Relaxed surfaces of Sm5SbPt2 (I4/mcm)

Miller indices refer to the conventional cell with roughly a = 7.8 Å, c = 13.9 Å. A slab's termination, or an adsorbate's site, needn't be the most stable one. Unless it was free, the lattice is the bulk crystal's, which may come from another functional.

A (001) slab (8 Pt, 4 Sb and 20 Sm atoms), relaxed in r2SCAN with the first 16 atoms held:
32
Lattice="7.9855 0 0 0 7.9855 0 0 0 27.4932" pbc="T T F"
Sm 0 0 11.117
Pt 2.896 1.097 11.117
Pt 6.889 2.896 11.117
Sm 3.993 3.993 11.117
Pt 1.097 5.089 11.117
Pt 5.089 6.889 11.117
Sm 5.246 1.254 12.988
Sm 1.254 2.739 12.988
Sm 6.732 5.246 12.988
Sm 2.739 6.732 12.988
Sb 0 0 14.505
Sb 3.993 3.993 14.505
Sm 2.739 1.254 16.021
Sm 6.732 2.739 16.021
Sm 1.254 5.246 16.021
Sm 5.246 6.732 16.021
Sb 0 0 7.96
Sb 3.993 3.993 7.96
Sm 5.363 1.37 9.192
Sm 1.37 2.622 9.192
Sm 6.615 5.363 9.192
Sm 2.622 6.615 9.192
Sm 0 0 17.798
Sm 3.993 3.993 17.798
Pt 5.083 1.09 17.977
Pt 1.09 2.902 17.977
Pt 6.895 5.083 17.977
Pt 2.902 6.895 17.977
Sm 2.677 1.315 19.675
Sm 6.67 2.677 19.675
Sm 1.315 5.308 19.675
Sm 5.308 6.67 19.675

A (001) slab (16 Pt, 8 Sb and 40 Sm atoms), relaxed in r2SCAN:
64
Lattice="7.9855 0 0 0 15.971 0 0 0 29.0095" pbc="T T F"
Sb 3.994 11.992 7.967
Sb 0.002 15.957 7.967
Sm 6.602 13.359 9.202
Sm 2.61 14.59 9.202
Sm 5.378 1.26 9.296
Sm 1.281 2.581 9.284
Sm 6.669 5.309 9.322
Sm 2.676 6.669 9.322
Sm 5.274 9.397 9.284
Sm 1.385 10.718 9.296
Pt 1.077 5.081 11.011
Pt 5.069 6.898 11.011
Pt 2.945 1.111 11.095
Pt 6.868 2.948 11.069
Pt 2.875 9.031 11.069
Pt 6.937 10.868 11.095
Pt 1.09 13.048 11.14
Pt 5.083 14.901 11.14
Sm 3.98 3.96 11.172
Sm 7.973 8.019 11.172
Sm 4.008 12.032 11.195
Sm 0.015 15.917 11.195
Sm 5.274 1.277 13.004
Sm 1.241 2.749 12.972
Sm 6.711 5.269 12.973
Sm 2.718 6.709 12.973
Sm 5.234 9.229 12.972
Sm 1.281 10.701 13.004
Sm 6.736 13.223 13.006
Sm 2.743 14.726 13.006
Sb 0 0.026 14.505
Sb 3.993 4.018 14.505
Sb 0 7.96 14.505
Sb 3.993 11.952 14.505
Sm 2.712 1.277 16.006
Sm 6.745 2.749 16.038
Sm 1.275 5.269 16.037
Sm 5.268 6.709 16.037
Sm 2.752 9.229 16.038
Sm 6.705 10.701 16.006
Sm 1.25 13.223 16.003
Sm 5.243 14.726 16.003
Sm 4.005 3.96 17.838
Sm 0.012 8.019 17.838
Sm 3.978 12.032 17.814
Sm 7.97 15.917 17.814
Pt 5.041 1.111 17.915
Pt 1.117 2.948 17.94
Pt 5.11 9.031 17.94
Pt 1.048 10.868 17.915
Pt 6.895 13.048 17.87
Pt 2.903 14.901 17.87
Pt 6.909 5.081 17.999
Pt 2.916 6.898 17.999
Sm 2.607 1.26 19.713
Sm 6.705 2.581 19.725
Sm 1.317 5.309 19.687
Sm 5.309 6.669 19.687
Sm 2.712 9.397 19.725
Sm 6.6 10.718 19.713
Sm 1.383 13.359 19.807
Sm 5.376 14.59 19.807
Sb 3.991 11.992 21.042
Sb 7.984 15.957 21.042

A (112) slab (12 Pt, 6 Sb and 30 Sm atoms), relaxed in r2SCAN:
48
Lattice="8.8194 0 0 0 11.2932 0 0 0 28.4726" pbc="T T F"
Sm 5.139 0.077 7.958
Sm 7.077 8.308 8.499
Sm 2.185 6.621 8.753
Pt 4.346 8.745 8.767
Sm 1.849 10.222 8.92
Sb 7.762 0.083 9.72
Sm 5.881 3.037 9.715
Sb 7.935 5.556 9.819
Pt 3.465 1.234 9.927
Sm 0.919 2.775 9.971
Pt 3.335 4.362 10.1
Sm 4.902 6.674 11.011
Pt 2.405 8.425 11.074
Sm 4.81 10.219 11.189
Sm 8.371 8.442 11.714
Sm 1.614 5.568 12.092
Sm 1.59 0.084 12.176
Sm 3.764 2.799 12.48
Sm 7.145 1.097 12.938
Pt 0.754 2.79 13.027
Sm 7.146 4.581 12.983
Sm 2.346 8.434 14.025
Sb 4.191 5.647 14.236
Pt 8.601 6.857 14.236
Pt 8.601 10.068 14.236
Sb 4.191 11.272 14.236
Sm 6.036 8.434 14.447
Pt 7.628 2.79 15.446
Sm 1.237 1.097 15.534
Sm 1.236 4.581 15.489
Sm 4.618 2.799 15.993
Sm 6.792 0.084 16.297
Sm 6.768 5.568 16.38
Sm 0.011 8.442 16.759
Sm 3.572 10.219 17.283
Pt 5.977 8.425 17.399
Sm 3.48 6.674 17.462
Pt 5.047 4.362 18.373
Pt 4.917 1.234 18.545
Sm 7.463 2.775 18.502
Sb 0.447 5.556 18.653
Sb 0.62 0.083 18.753
Sm 2.501 3.037 18.758
Sm 6.533 10.222 19.553
Sm 6.197 6.621 19.72
Pt 4.036 8.745 19.706
Sm 1.305 8.308 19.973
Sm 3.243 0.077 20.515

A (103) slab (12 Pt, 6 Sb and 30 Sm atoms), relaxed in r2SCAN with the first 19 atoms held:
48
Lattice="7.9855 0 0 -3.9927 13.7614 0 0 0 27.3112" pbc="T T F"
Sb 3.993 1.527 11.69
Sm 5.246 4.658 11.661
Sm 1.254 12.158 11.719
Pt 5.089 7.625 12.133
Sm 1.254 3.365 12.393
Sm 0 6.67 12.673
Sm -1.254 9.976 12.953
Pt 2.896 5.716 13.213
Sm 6.732 1.183 13.627
Sm 2.739 8.683 13.684
Sb 3.993 11.813 13.656
Pt -1.097 4.149 14.099
Sm -1.254 13.651 14.358
Sm 3.993 3.195 14.638
Sm 5.246 6.5 14.919
Pt 1.097 2.241 15.178
Sm 1.254 5.207 15.65
Sb 0 8.338 15.621
Sm 1.254 11.469 15.593
Sm -2.87 11.655 7.853
Pt 1.343 0.703 8.452
Sm 1.339 10.346 8.605
Sm 0.101 13.69 8.783
Sm 2.53 3.13 9.224
Pt 2.871 12.671 9.325
Sm 6.895 1.937 9.637
Sb 0 5.045 9.745
Sm -1.349 8.04 9.758
Pt -1.1 11.073 10.002
Sm 2.654 6.891 10.445
Sm 4.029 10.188 10.805
Sm -2.7 13.476 11.047
Pt 1.093 9.178 11.189
Pt 5.06 0.688 16.083
Sm -2.721 10.159 16.291
Sm 4.037 13.472 16.513
Sm 6.64 2.959 16.982
Pt -1.065 12.515 17.26
Sb 3.982 4.839 17.543
Sm 2.581 1.883 17.632
Sm 2.859 7.935 17.658
Pt 2.878 10.941 17.965
Sm -1.49 6.814 18.101
Sm 0.086 9.994 18.527
Sm 1.372 13.359 18.728
Pt 5.281 9.203 18.887
Sb -0.024 1.292 19.38
Sm -2.896 12.104 19.477

A (102) slab (20 Pt, 10 Sb and 50 Sm atoms), relaxed in r2SCAN:
80
Lattice="7.9855 0 0 0 20.9443 0 0 0 27.2109" pbc="T T F"
Sm 2.831 8.246 7.924
Sm 5.155 18.718 7.924
Pt 5.329 0.709 7.975
Pt 2.656 11.181 7.975
Sm 6.495 3.224 8.34
Sm 1.49 13.697 8.34
Sm 0.135 0.027 8.449
Sm 7.851 10.499 8.449
Sb 3.987 5.253 8.454
Sb 3.998 15.725 8.454
Sm 2.914 2.169 8.943
Sm 6.606 7.139 8.878
Sm 5.071 12.641 8.943
Sm 1.38 17.612 8.878
Pt 5.062 9.63 9.203
Pt 2.924 20.102 9.203
Pt 1.038 8.269 10.169
Pt 6.948 18.741 10.169
Sm 1.27 5.234 10.354
Sm 6.715 15.706 10.354
Sm 5.32 0.277 10.717
Sm 2.666 10.749 10.717
Sb 0.054 2.201 10.984
Sb 7.931 12.673 10.984
Sm 3.953 7.432 11.088
Sm 4.032 17.904 11.088
Sm 5.209 4.141 11.412
Sm 2.776 14.613 11.412
Sm 6.682 9.608 11.629
Sm 1.304 20.08 11.629
Pt 6.879 6.595 11.715
Pt 1.106 17.067 11.715
Pt 2.868 5.245 12.89
Pt 5.117 15.717 12.89
Sm 2.732 2.223 12.955
Sm 5.253 12.695 12.955
Sm 1.196 7.688 13.201
Sm 6.79 18.16 13.201
Sm 0 4.383 13.605
Sb 3.943 9.619 13.605
Sm 0 14.855 13.605
Sb 4.043 20.091 13.605
Sm 6.79 1.078 14.01
Sm 1.196 11.55 14.01
Pt 5.117 3.52 14.321
Sm 5.253 6.543 14.255
Pt 2.868 13.992 14.321
Sm 2.732 17.015 14.255
Pt 1.106 2.171 15.496
Pt 6.879 12.643 15.496
Sm 6.682 9.63 15.582
Sm 1.304 20.102 15.582
Sm 2.776 4.624 15.799
Sm 5.209 15.097 15.799
Sm 4.032 1.333 16.123
Sm 3.953 11.805 16.123
Sb 7.931 6.565 16.227
Sb 0.054 17.037 16.227
Sm 2.666 8.489 16.494
Sm 5.32 18.961 16.494
Sm 6.715 3.531 16.857
Sm 1.27 14.003 16.857
Pt 6.948 0.497 17.042
Pt 1.038 10.969 17.042
Pt 5.062 9.608 18.008
Pt 2.924 20.08 18.008
Sm 1.38 1.626 18.333
Sm 5.071 6.596 18.268
Sm 6.606 12.098 18.333
Sm 2.914 17.068 18.268
Sb 3.998 3.513 18.757
Sm 7.851 8.739 18.762
Sb 3.987 13.985 18.757
Sm 0.135 19.211 18.762
Sm 1.49 5.541 18.871
Sm 6.495 16.013 18.871
Pt 2.656 8.057 19.236
Pt 5.329 18.529 19.236
Sm 5.155 0.519 19.286
Sm 2.831 10.991 19.286
